Relaxed structures from a DFT study of these cases:
- a 2-atom Pd cluster on bare α-Al2O3(0001)
- a single Pd adatom on bare α-Al2O3(0001)
- a 3-atom Pd cluster on bare α-Al2O3(0001)
- a 4-atom Pd cluster on bare α-Al2O3(0001)
- a 5-atom Pd cluster on bare α-Al2O3(0001)
- a 6-atom Pd cluster on bare α-Al2O3(0001)

They can include metastable forms and reference structures, such as a clean host or a free molecule. Learned potentials proposed many of the starting structures, and made any amorphous part.

A slab (Al56O84Pd), relaxed in r2SCAN+rVV10 with the first 35 atoms held:
141
Lattice="12.5758 0 0 -6.2879 10.891 0 0 0 25.3" pbc="T T F"
Al 0.001 0 2
Al 8.085 1.556 2
Al 3.594 3.112 2
Al -0.897 4.668 2
Al 7.187 6.224 2
Al 2.696 7.78 2
Al -1.796 9.336 2
O 11.002 0.59 2.137
O 1.299 1.069 2.137
O 3.871 1.453 2.137
O 6.511 2.146 2.137
O 9.383 2.625 2.137
O -0.621 3.009 2.137
O 2.019 3.702 2.137
O 4.892 4.181 2.137
O 7.464 4.565 2.137
O -2.472 5.258 2.137
O 0.401 5.737 2.137
O 2.972 6.121 2.137
O 5.612 6.814 2.137
O -4.091 7.293 2.137
O -1.519 7.677 2.137
O 1.121 8.369 2.137
O 3.994 8.848 2.137
O 6.565 9.233 2.137
O -3.37 9.925 2.137
O -0.498 10.404 2.137
O 2.074 10.789 2.137
Al 5.39 1.038 3.002
Al 0.899 2.593 3.002
Al 8.984 4.149 3.002
Al 4.492 5.705 3.002
Al 0.001 7.261 3.002
Al -4.49 8.817 3.002
Al 3.594 10.373 3.002
Al 2.697 0.518 3.285
Al 10.78 2.074 3.283
Al 6.289 3.629 3.283
Al 1.796 5.187 3.283
Al -2.693 6.743 3.284
Al 5.391 8.299 3.284
Al 0.898 9.855 3.285
O 4.275 0.063 4.281
O 6.792 0.561 4.28
O 9.594 0.935 4.282
O -0.215 1.617 4.282
O 2.296 2.116 4.278
O 5.103 2.491 4.279
O 7.873 3.177 4.278
O 10.386 3.673 4.282
O 0.611 4.045 4.281
O 3.38 4.729 4.282
O 5.895 5.23 4.283
O 8.697 5.603 4.282
O -1.112 6.283 4.282
O 1.404 6.782 4.283
O 4.204 7.157 4.284
O 6.97 7.842 4.283
O -3.089 8.34 4.282
O -0.286 8.707 4.277
O 2.48 9.397 4.281
O 4.995 9.896 4.282
O -4.78 10.268 4.282
Al 0 0 5.178
Al 8.082 1.558 5.175
Al 3.593 3.105 5.165
Al -0.895 4.667 5.177
Al 7.19 6.227 5.176
Al 2.694 7.782 5.177
Al -1.792 9.336 5.175
Al 5.39 1.033 5.608
Al 0.897 2.59 5.584
Al 8.989 4.148 5.578
Al 4.491 5.705 5.576
Al -0.001 7.261 5.583
Al -4.488 8.82 5.585
Al 3.59 10.375 5.584
O 8.369 0.105 6.476
O 11.173 0.477 6.48
O 1.116 0.977 6.483
O 3.871 1.672 6.467
O 6.693 2.044 6.458
O 9.197 2.537 6.483
O -0.611 3.215 6.479
O 2.189 3.591 6.475
O 4.711 4.088 6.479
O 7.479 4.774 6.475
O -2.3 5.143 6.481
O 0.216 5.642 6.48
O 2.989 6.323 6.486
O 5.781 6.696 6.487
O 8.298 7.2 6.479
O -1.508 7.878 6.479
O 1.293 8.254 6.48
O 3.807 8.756 6.477
O 6.576 9.44 6.481
O -3.198 9.813 6.48
O -0.684 10.29 6.457
Al 6.302 3.627 7.437
Al 2.714 0.519 7.485
Al 10.773 2.072 7.477
Al 1.794 5.184 7.476
Al -2.692 6.746 7.477
Al 5.388 8.304 7.477
Al 0.884 9.863 7.474
Al 3.581 3.1 7.735
Al 0.004 0.003 7.759
Al 8.059 1.548 7.76
Al -0.898 4.665 7.759
Al 7.187 6.225 7.761
Al 2.69 7.786 7.758
Al -1.79 9.347 7.755
O 6.936 0.444 8.604
O 9.59 1.144 8.622
O -0.403 1.524 8.626
O 2.477 2.004 8.629
O 5.119 2.664 8.587
O 7.673 3.082 8.622
O -2.017 3.557 8.626
O 0.623 4.249 8.624
O 3.199 4.622 8.619
O 6.063 5.101 8.619
O 8.705 5.806 8.623
O -1.298 6.188 8.626
O 1.577 6.668 8.624
O 4.213 7.371 8.622
O 6.787 7.748 8.626
O -2.912 8.229 8.62
O -0.278 8.917 8.629
O 2.289 9.308 8.622
O 5.166 9.787 8.623
O -4.764 10.478 8.626
O -2.179 10.867 8.615
Al 8.982 4.145 8.736
Al 4.487 5.709 8.703
Al 0.898 2.589 8.761
Al 0 7.258 8.756
Al -4.487 8.819 8.755
Al 3.588 10.377 8.754
Al 5.394 0.994 9.094
Pd 5.314 2.746 10.691

A slab (Al56O84Pd), relaxed in r2SCAN+rVV10 with the first 35 atoms held:
141
Lattice="12.5758 0 0 -6.2879 10.891 0 0 0 25.3" pbc="T T F"
Al 0.001 0 2
Al 8.085 1.556 2
Al 3.594 3.112 2
Al -0.897 4.668 2
Al 7.187 6.224 2
Al 2.696 7.78 2
Al -1.796 9.336 2
O 11.002 0.59 2.137
O 1.299 1.069 2.137
O 3.871 1.453 2.137
O 6.511 2.146 2.137
O 9.383 2.625 2.137
O -0.621 3.009 2.137
O 2.019 3.702 2.137
O 4.892 4.181 2.137
O 7.464 4.565 2.137
O -2.472 5.258 2.137
O 0.401 5.737 2.137
O 2.972 6.121 2.137
O 5.612 6.814 2.137
O -4.091 7.293 2.137
O -1.519 7.677 2.137
O 1.121 8.369 2.137
O 3.994 8.848 2.137
O 6.565 9.233 2.137
O -3.37 9.925 2.137
O -0.498 10.404 2.137
O 2.074 10.789 2.137
Al 5.39 1.038 3.002
Al 0.899 2.593 3.002
Al 8.984 4.149 3.002
Al 4.492 5.705 3.002
Al 0.001 7.261 3.002
Al -4.49 8.817 3.002
Al 3.594 10.373 3.002
Al 2.696 0.518 3.284
Al 10.78 2.075 3.283
Al 6.29 3.631 3.283
Al 1.796 5.187 3.282
Al -2.692 6.743 3.284
Al 5.391 8.299 3.283
Al 0.897 9.854 3.284
O 4.277 0.062 4.283
O 6.792 0.562 4.283
O 9.594 0.935 4.283
O -0.215 1.616 4.282
O 2.301 2.115 4.282
O 5.103 2.491 4.283
O 7.87 3.174 4.283
O 10.386 3.672 4.282
O 0.612 4.04 4.277
O 3.38 4.728 4.283
O 5.894 5.229 4.283
O 8.695 5.601 4.281
O -1.113 6.286 4.279
O 1.404 6.783 4.279
O 4.203 7.157 4.282
O 6.969 7.841 4.284
O -3.094 8.342 4.277
O -0.285 8.715 4.281
O 2.482 9.401 4.277
O 4.995 9.897 4.282
O -4.781 10.27 4.282
Al 0 -0.001 5.177
Al 8.086 1.557 5.178
Al 3.595 3.108 5.176
Al -0.894 4.67 5.174
Al 7.189 6.224 5.178
Al 2.69 7.784 5.165
Al -1.797 9.331 5.175
Al 5.392 1.034 5.584
Al 0.896 2.589 5.578
Al 8.988 4.151 5.583
Al 4.493 5.706 5.576
Al -0.003 7.264 5.607
Al -4.49 8.818 5.582
Al 3.593 10.376 5.583
O 8.375 0.102 6.484
O 11.175 0.478 6.48
O 1.114 0.978 6.481
O 3.885 1.662 6.48
O 6.684 2.032 6.482
O 9.2 2.534 6.481
O -0.603 3.215 6.483
O 2.192 3.584 6.475
O 4.705 4.095 6.487
O 7.478 4.773 6.478
O -2.296 5.147 6.477
O 0.221 5.629 6.457
O 2.983 6.325 6.477
O 5.779 6.697 6.485
O 8.298 7.202 6.48
O -1.524 7.895 6.458
O 1.31 8.259 6.466
O 3.812 8.758 6.476
O 6.577 9.44 6.481
O -3.202 9.814 6.48
O -0.681 10.311 6.482
Al 1.787 5.178 7.434
Al 2.697 0.516 7.477
Al 10.782 2.082 7.478
Al 6.295 3.629 7.479
Al -2.679 6.751 7.474
Al 5.391 8.302 7.477
Al 0.891 9.838 7.486
Al 2.693 7.797 7.735
Al -0.001 0.003 7.76
Al 8.086 1.552 7.76
Al 3.595 3.112 7.762
Al -0.892 4.694 7.759
Al 7.196 6.225 7.76
Al -1.788 9.324 7.756
O 6.966 0.443 8.627
O 9.607 1.145 8.627
O -0.402 1.526 8.626
O 2.473 2.006 8.624
O 5.114 2.697 8.626
O 7.69 3.08 8.623
O -2.007 3.57 8.623
O 0.63 4.261 8.621
O 3.183 4.648 8.619
O 6.074 5.114 8.622
O 8.714 5.812 8.622
O -1.285 6.219 8.601
O 1.543 6.681 8.581
O 4.201 7.367 8.619
O 6.784 7.749 8.623
O -2.916 8.229 8.629
O -0.277 8.9 8.617
O 2.295 9.3 8.628
O 5.166 9.784 8.624
O -4.77 10.479 8.626
O -2.195 10.856 8.62
Al 5.391 1.034 8.75
Al 0.896 2.597 8.739
Al 8.99 4.152 8.75
Al 4.498 5.708 8.703
Al -4.492 8.819 8.749
Al 3.591 10.376 8.754
Al -0.038 7.278 9.092
Pd 1.495 6.392 10.676

A slab (Al56O84Pd), relaxed in PBEsol with the first 35 atoms held:
141
Lattice="12.5758 0 0 -6.2879 10.891 0 0 0 25.3" pbc="T T F"
Al 0.001 0 2
Al 8.085 1.556 2
Al 3.594 3.112 2
Al -0.897 4.668 2
Al 7.187 6.224 2
Al 2.696 7.78 2
Al -1.796 9.336 2
O 11.002 0.59 2.137
O 1.299 1.069 2.137
O 3.871 1.453 2.137
O 6.511 2.146 2.137
O 9.383 2.625 2.137
O -0.621 3.009 2.137
O 2.019 3.702 2.137
O 4.892 4.181 2.137
O 7.464 4.565 2.137
O -2.472 5.258 2.137
O 0.401 5.737 2.137
O 2.972 6.121 2.137
O 5.612 6.814 2.137
O -4.091 7.293 2.137
O -1.519 7.677 2.137
O 1.121 8.369 2.137
O 3.994 8.848 2.137
O 6.565 9.233 2.137
O -3.37 9.925 2.137
O -0.498 10.404 2.137
O 2.074 10.789 2.137
Al 5.39 1.038 3.002
Al 0.899 2.593 3.002
Al 8.984 4.149 3.002
Al 4.492 5.705 3.002
Al 0.001 7.261 3.002
Al -4.49 8.817 3.002
Al 3.594 10.373 3.002
Al 2.696 0.518 3.295
Al 10.78 2.075 3.295
Al 6.29 3.63 3.295
Al 1.796 5.188 3.295
Al -2.692 6.743 3.296
Al 5.391 8.299 3.295
Al 0.897 9.853 3.296
O 4.276 0.063 4.293
O 6.792 0.56 4.292
O 9.596 0.936 4.292
O -0.216 1.618 4.291
O 2.301 2.112 4.291
O 5.106 2.491 4.293
O 7.869 3.176 4.292
O 10.386 3.671 4.292
O 0.615 4.04 4.287
O 3.378 4.73 4.293
O 5.893 5.227 4.293
O 8.697 5.602 4.291
O -1.114 6.288 4.289
O 1.403 6.781 4.289
O 4.205 7.157 4.292
O 6.967 7.842 4.293
O -3.096 8.341 4.286
O -0.283 8.715 4.291
O 2.481 9.403 4.287
O 4.995 9.895 4.291
O -4.779 10.27 4.291
Al -0.001 -0.001 5.191
Al 8.086 1.557 5.192
Al 3.595 3.108 5.189
Al -0.892 4.67 5.188
Al 7.189 6.224 5.191
Al 2.689 7.785 5.178
Al -1.797 9.33 5.188
Al 5.393 1.033 5.597
Al 0.896 2.589 5.591
Al 8.988 4.152 5.596
Al 4.492 5.706 5.589
Al -0.003 7.264 5.624
Al -4.49 8.818 5.595
Al 3.593 10.376 5.596
O 8.376 0.102 6.504
O 11.173 0.478 6.499
O 1.114 0.979 6.501
O 3.886 1.66 6.5
O 6.682 2.032 6.501
O 9.2 2.536 6.5
O -0.601 3.213 6.503
O 2.191 3.582 6.494
O 4.706 4.096 6.507
O 7.478 4.772 6.498
O -2.297 5.148 6.497
O 0.221 5.628 6.476
O 2.982 6.324 6.5
O 5.777 6.697 6.505
O 8.298 7.204 6.5
O -1.526 7.896 6.474
O 1.311 8.259 6.486
O 3.814 8.759 6.494
O 6.577 9.439 6.499
O -3.205 9.814 6.5
O -0.679 10.311 6.502
Al 2.697 0.515 7.504
Al 10.782 2.083 7.505
Al 6.294 3.63 7.506
Al 1.786 5.177 7.462
Al -2.678 6.753 7.501
Al 5.39 8.302 7.503
Al 0.891 9.836 7.513
Al -0.002 0.003 7.786
Al 8.085 1.551 7.786
Al 3.595 3.111 7.788
Al -0.89 4.697 7.785
Al 7.195 6.225 7.786
Al 2.692 7.798 7.761
Al -1.787 9.322 7.782
O -1.292 6.218 8.636
O 1.547 6.679 8.62
O 6.974 0.437 8.66
Al 5.391 1.034 8.74
O 9.608 1.156 8.661
O -0.411 1.521 8.66
O 2.48 2 8.657
Al 0.895 2.596 8.723
O 5.115 2.705 8.659
O 7.682 3.077 8.656
O -1.999 3.566 8.655
Al 8.99 4.152 8.739
O 0.632 4.271 8.656
O 3.174 4.644 8.652
O 6.08 5.109 8.657
Al 4.497 5.708 8.692
O 8.716 5.821 8.656
O 4.202 7.377 8.652
O 6.775 7.745 8.657
O -2.908 8.224 8.664
Al -4.492 8.819 8.738
O -0.276 8.906 8.652
O 2.287 9.298 8.663
O 5.173 9.778 8.657
Al 3.591 10.378 8.747
O -4.769 10.488 8.659
O -2.204 10.85 8.654
Al -0.044 7.281 9.139
Pd 1.508 6.409 10.694

A slab (Al56O84Pd), relaxed in rev-vdW-DF2 with the first 35 atoms held:
141
Lattice="12.5758 0 0 -6.2879 10.891 0 0 0 25.3" pbc="T T F"
Al 0.001 0 2
Al 8.085 1.556 2
Al 3.594 3.112 2
Al -0.897 4.668 2
Al 7.187 6.224 2
Al 2.696 7.78 2
Al -1.796 9.336 2
O 11.002 0.59 2.137
O 1.299 1.069 2.137
O 3.871 1.453 2.137
O 6.511 2.146 2.137
O 9.383 2.625 2.137
O -0.621 3.009 2.137
O 2.019 3.702 2.137
O 4.892 4.181 2.137
O 7.464 4.565 2.137
O -2.472 5.258 2.137
O 0.401 5.737 2.137
O 2.972 6.121 2.137
O 5.612 6.814 2.137
O -4.091 7.293 2.137
O -1.519 7.677 2.137
O 1.121 8.369 2.137
O 3.994 8.848 2.137
O 6.565 9.233 2.137
O -3.37 9.925 2.137
O -0.498 10.404 2.137
O 2.074 10.789 2.137
Al 5.39 1.038 3.002
Al 0.899 2.593 3.002
Al 8.984 4.149 3.002
Al 4.492 5.705 3.002
Al 0.001 7.261 3.002
Al -4.49 8.817 3.002
Al 3.594 10.373 3.002
Al 2.696 0.518 3.303
Al 10.78 2.075 3.303
Al 6.29 3.631 3.303
Al 1.796 5.187 3.302
Al -2.692 6.743 3.304
Al 5.391 8.299 3.303
Al 0.897 9.854 3.303
O 4.275 0.063 4.302
O 6.793 0.56 4.301
O 9.596 0.936 4.302
O -0.217 1.618 4.301
O 2.301 2.113 4.3
O 5.105 2.492 4.302
O 7.869 3.175 4.301
O 10.387 3.67 4.301
O 0.614 4.043 4.297
O 3.377 4.73 4.303
O 5.893 5.227 4.302
O 8.697 5.603 4.3
O -1.115 6.287 4.298
O 1.404 6.781 4.298
O 4.205 7.158 4.301
O 6.967 7.842 4.302
O -3.094 8.34 4.296
O -0.283 8.716 4.3
O 2.48 9.402 4.297
O 4.995 9.894 4.301
O -4.779 10.271 4.3
Al 0 -0.001 5.201
Al 8.086 1.557 5.202
Al 3.595 3.108 5.2
Al -0.894 4.67 5.198
Al 7.189 6.224 5.202
Al 2.69 7.783 5.189
Al -1.797 9.331 5.199
Al 5.392 1.034 5.617
Al 0.896 2.59 5.611
Al 8.987 4.151 5.615
Al 4.493 5.706 5.61
Al -0.003 7.264 5.638
Al -4.49 8.818 5.615
Al 3.593 10.376 5.616
O 8.371 0.101 6.521
O 11.175 0.482 6.517
O 1.117 0.976 6.518
O 3.881 1.661 6.517
O 6.684 2.036 6.519
O 9.203 2.531 6.517
O -0.607 3.215 6.52
O 2.193 3.587 6.512
O 4.709 4.091 6.524
O 7.475 4.771 6.515
O -2.296 5.15 6.514
O 0.224 5.629 6.496
O 2.978 6.325 6.516
O 5.78 6.701 6.522
O 8.302 7.199 6.517
O -1.526 7.894 6.494
O 1.308 8.26 6.506
O 3.815 8.755 6.512
O 6.574 9.439 6.517
O -3.201 9.818 6.517
O -0.678 10.309 6.519
Al 2.697 0.515 7.519
Al 10.782 2.083 7.52
Al 6.295 3.63 7.521
Al 1.788 5.178 7.479
Al -2.679 6.751 7.517
Al 5.391 8.302 7.518
Al 0.891 9.838 7.53
Al -0.001 0.003 7.804
Al 8.086 1.551 7.805
Al 3.595 3.112 7.806
Al -0.892 4.694 7.805
Al 7.196 6.225 7.804
Al 2.693 7.796 7.781
Al -1.788 9.324 7.802
O 6.971 0.442 8.691
O 9.607 1.15 8.689
O -0.406 1.523 8.688
O 2.478 2.004 8.686
O 5.114 2.702 8.689
O 7.686 3.078 8.685
O -2.003 3.568 8.685
O 0.63 4.267 8.684
O 3.18 4.645 8.681
O 6.079 5.112 8.686
O 8.714 5.816 8.685
O -1.289 6.218 8.661
O 1.547 6.681 8.653
O 4.202 7.372 8.68
O 6.78 7.746 8.686
O -2.912 8.227 8.691
O -0.277 8.905 8.678
O 2.292 9.298 8.691
O 5.171 9.781 8.686
O -4.77 10.484 8.688
O -2.2 10.853 8.683
Al 5.391 1.034 8.839
Al 0.896 2.596 8.826
Al 8.99 4.152 8.838
Al 4.499 5.708 8.799
Al -4.492 8.819 8.838
Al 3.592 10.376 8.844
Al -0.044 7.281 9.171
Pd 1.501 6.41 10.768

A slab (Al56O84Pd2), relaxed in r2SCAN+rVV10 with the first 35 atoms held:
142
Lattice="12.5758 0 0 -6.2879 10.891 0 0 0 25.3" pbc="T T F"
Al 0.001 0 2
Al 8.085 1.556 2
Al 3.594 3.112 2
Al -0.897 4.668 2
Al 7.187 6.224 2
Al 2.696 7.78 2
Al -1.796 9.336 2
O 11.002 0.59 2.137
O 1.299 1.069 2.137
O 3.871 1.453 2.137
O 6.511 2.146 2.137
O 9.383 2.625 2.137
O -0.621 3.009 2.137
O 2.019 3.702 2.137
O 4.892 4.181 2.137
O 7.464 4.565 2.137
O -2.472 5.258 2.137
O 0.401 5.737 2.137
O 2.972 6.121 2.137
O 5.612 6.814 2.137
O -4.091 7.293 2.137
O -1.519 7.677 2.137
O 1.121 8.369 2.137
O 3.994 8.848 2.137
O 6.565 9.233 2.137
O -3.37 9.925 2.137
O -0.498 10.404 2.137
O 2.074 10.789 2.137
Al 5.39 1.038 3.002
Al 0.899 2.593 3.002
Al 8.984 4.149 3.002
Al 4.492 5.705 3.002
Al 0.001 7.261 3.002
Al -4.49 8.817 3.002
Al 3.594 10.373 3.002
Al 2.695 0.52 3.289
Al 10.778 2.076 3.288
Al 6.29 3.63 3.288
Al 1.798 5.186 3.286
Al -2.695 6.74 3.284
Al 5.391 8.299 3.287
Al 0.901 9.855 3.287
O 4.274 0.064 4.285
O 6.791 0.56 4.284
O 9.593 0.927 4.277
O -0.215 1.617 4.285
O 2.301 2.117 4.285
O 5.1 2.49 4.284
O 7.866 3.174 4.283
O 10.386 3.67 4.278
O 0.612 4.047 4.284
O 3.377 4.729 4.284
O 5.891 5.227 4.279
O 8.697 5.603 4.277
O -1.109 6.29 4.278
O 1.405 6.786 4.283
O 4.205 7.157 4.282
O 6.972 7.842 4.282
O -3.088 8.343 4.285
O -0.285 8.716 4.284
O 2.478 9.394 4.283
O 4.996 9.895 4.283
O -4.777 10.27 4.287
Al 12.572 0.001 5.179
Al 8.089 1.555 5.178
Al 3.591 3.113 5.179
Al -0.9 4.668 5.17
Al 7.188 6.217 5.16
Al 2.7 7.779 5.176
Al -1.793 9.341 5.169
Al 5.392 1.046 5.588
Al 0.894 2.595 5.59
Al 8.981 4.135 5.614
Al 4.493 5.702 5.588
Al 0.01 7.26 5.576
Al -4.495 8.822 5.589
Al 3.592 10.377 5.586
O 9.2 2.503 6.449
O -2.285 5.156 6.437
O 8.373 0.098 6.482
O 11.171 0.478 6.486
O 1.114 0.976 6.486
O 3.881 1.657 6.488
O 6.68 2.036 6.483
O -0.614 3.218 6.481
O 2.189 3.59 6.482
O 4.71 4.089 6.487
O 7.471 4.791 6.471
O 0.213 5.654 6.486
O 2.982 6.328 6.479
O 5.786 6.705 6.471
O 8.308 7.193 6.468
O -1.509 7.89 6.472
O 1.287 8.255 6.488
O 3.808 8.756 6.479
O 6.574 9.442 6.478
O -3.197 9.807 6.496
O -0.685 10.313 6.482
Al -2.683 6.723 7.369
Al 2.69 0.522 7.485
Al 10.754 2.096 7.49
Al 6.316 3.635 7.495
Al 1.789 5.184 7.477
Al 5.39 8.299 7.467
Al 0.904 9.865 7.478
Al 7.181 6.21 7.734
Al 12.567 0.009 7.759
Al 8.093 1.585 7.763
Al 3.599 3.116 7.762
Al -0.935 4.652 7.762
Al 2.699 7.778 7.758
Al -1.796 9.348 7.753
O 6.969 0.456 8.622
O 9.6 1.141 8.637
O -0.408 1.532 8.629
O 2.468 2.01 8.627
O 5.116 2.703 8.635
O 7.713 3.109 8.6
O 10.504 3.575 8.6
O 0.601 4.261 8.625
O 3.191 4.637 8.628
O 6.075 5.123 8.633
O 8.736 5.766 8.595
O -1.313 6.212 8.595
O 1.584 6.668 8.629
O 4.22 7.362 8.621
O 6.791 7.736 8.602
O -2.936 8.217 8.63
O -0.287 8.921 8.626
O 2.294 9.3 8.627
O 5.171 9.78 8.628
O -4.776 10.477 8.637
O -2.197 10.859 8.638
Al 0.011 7.261 8.71
Al 5.393 1.043 8.756
Al 0.89 2.603 8.761
Al 4.494 5.702 8.765
Al -4.521 8.825 8.844
Al 3.593 10.373 8.75
Al 8.979 4.098 9.242
Pd -3.291 6.719 10.368
Pd 8.778 4.554 11.563

A slab (Al56O84Pd2), relaxed in r2SCAN+rVV10 with the first 35 atoms held:
142
Lattice="12.5758 0 0 -6.2879 10.891 0 0 0 25.3" pbc="T T F"
Al 0.001 0 2
Al 8.085 1.556 2
Al 3.594 3.112 2
Al -0.897 4.668 2
Al 7.187 6.224 2
Al 2.696 7.78 2
Al -1.796 9.336 2
O 11.002 0.59 2.137
O 1.299 1.069 2.137
O 3.871 1.453 2.137
O 6.511 2.146 2.137
O 9.383 2.625 2.137
O -0.621 3.009 2.137
O 2.019 3.702 2.137
O 4.892 4.181 2.137
O 7.464 4.565 2.137
O -2.472 5.258 2.137
O 0.401 5.737 2.137
O 2.972 6.121 2.137
O 5.612 6.814 2.137
O -4.091 7.293 2.137
O -1.519 7.677 2.137
O 1.121 8.369 2.137
O 3.994 8.848 2.137
O 6.565 9.233 2.137
O -3.37 9.925 2.137
O -0.498 10.404 2.137
O 2.074 10.789 2.137
Al 5.39 1.038 3.002
Al 0.899 2.593 3.002
Al 8.984 4.149 3.002
Al 4.492 5.705 3.002
Al 0.001 7.261 3.002
Al -4.49 8.817 3.002
Al 3.594 10.373 3.002
Al 2.694 0.518 3.287
Al 10.78 2.074 3.288
Al 6.29 3.631 3.287
Al 1.796 5.186 3.284
Al -2.692 6.742 3.287
Al 5.392 8.301 3.286
Al 0.898 9.854 3.283
O 4.274 0.062 4.281
O 6.788 0.565 4.278
O 9.596 0.937 4.282
O -0.211 1.618 4.279
O 2.303 2.116 4.282
O 5.101 2.492 4.284
O 7.87 3.172 4.286
O 10.387 3.673 4.288
O 0.613 4.042 4.28
O 3.381 4.727 4.282
O 5.897 5.229 4.285
O 8.695 5.601 4.284
O -1.113 6.284 4.282
O 1.403 6.781 4.273
O 4.207 7.154 4.275
O 6.969 7.839 4.286
O -3.096 8.341 4.277
O -0.289 8.715 4.279
O 2.482 9.403 4.27
O 4.997 9.896 4.281
O -4.783 10.269 4.284
Al 2.694 7.786 5.141
Al 12.572 0.003 5.18
Al 8.086 1.553 5.175
Al 3.592 3.111 5.178
Al -0.89 4.668 5.181
Al 7.192 6.223 5.181
Al -1.803 9.33 5.169
Al 5.387 1.043 5.575
Al 0.896 2.589 5.581
Al 8.992 4.148 5.588
Al 4.497 5.703 5.576
Al -0.006 7.259 5.604
Al -4.496 8.818 5.586
Al 3.599 10.378 5.606
O 1.312 8.264 6.438
O 8.357 0.112 6.456
O 11.19 0.484 6.469
O 1.115 0.98 6.485
O 3.887 1.662 6.484
O 6.677 2.022 6.494
O 9.203 2.529 6.489
O -0.598 3.215 6.491
O 2.193 3.585 6.479
O 4.709 4.093 6.489
O 7.483 4.769 6.485
O -2.292 5.147 6.489
O 0.223 5.63 6.462
O 2.984 6.321 6.467
O 5.777 6.695 6.492
O 8.298 7.203 6.488
O -1.523 7.897 6.46
O 3.811 8.742 6.457
O 6.572 9.438 6.489
O -3.204 9.811 6.481
O -0.686 10.319 6.471
Al 1.79 5.179 7.445
Al 0.884 9.848 7.402
Al 2.691 0.516 7.476
Al 10.786 2.067 7.483
Al 6.3 3.625 7.482
Al -2.673 6.749 7.484
Al 5.381 8.314 7.483
Al 2.704 7.783 7.685
Al 12.558 -0.001 7.765
Al 8.108 1.533 7.762
Al 3.597 3.115 7.764
Al -0.887 4.693 7.77
Al 7.196 6.228 7.763
Al -1.792 9.322 7.751
O 2.315 9.329 8.538
O 6.976 0.425 8.637
O 9.62 1.108 8.621
O -0.398 1.525 8.634
O 2.475 2.006 8.623
O 5.117 2.697 8.627
O 7.697 3.065 8.625
O -2.007 3.564 8.625
O 0.634 4.265 8.63
O 3.19 4.651 8.619
O 6.079 5.113 8.626
O 8.717 5.808 8.625
O -1.268 6.225 8.622
O 1.557 6.699 8.568
O 4.192 7.37 8.614
O 6.781 7.75 8.628
O -2.914 8.231 8.631
O -0.26 8.906 8.587
O 5.146 9.789 8.633
O -4.775 10.477 8.623
O -2.19 10.855 8.613
Al 5.395 1.036 8.717
Al 0.898 2.599 8.736
Al 8.99 4.146 8.749
Al 4.504 5.71 8.706
Al -4.493 8.819 8.749
Al -0.013 7.288 9.097
Al 3.61 10.375 9.074
Pd 1.725 9.663 10.561
Pd 1.732 6.995 10.733
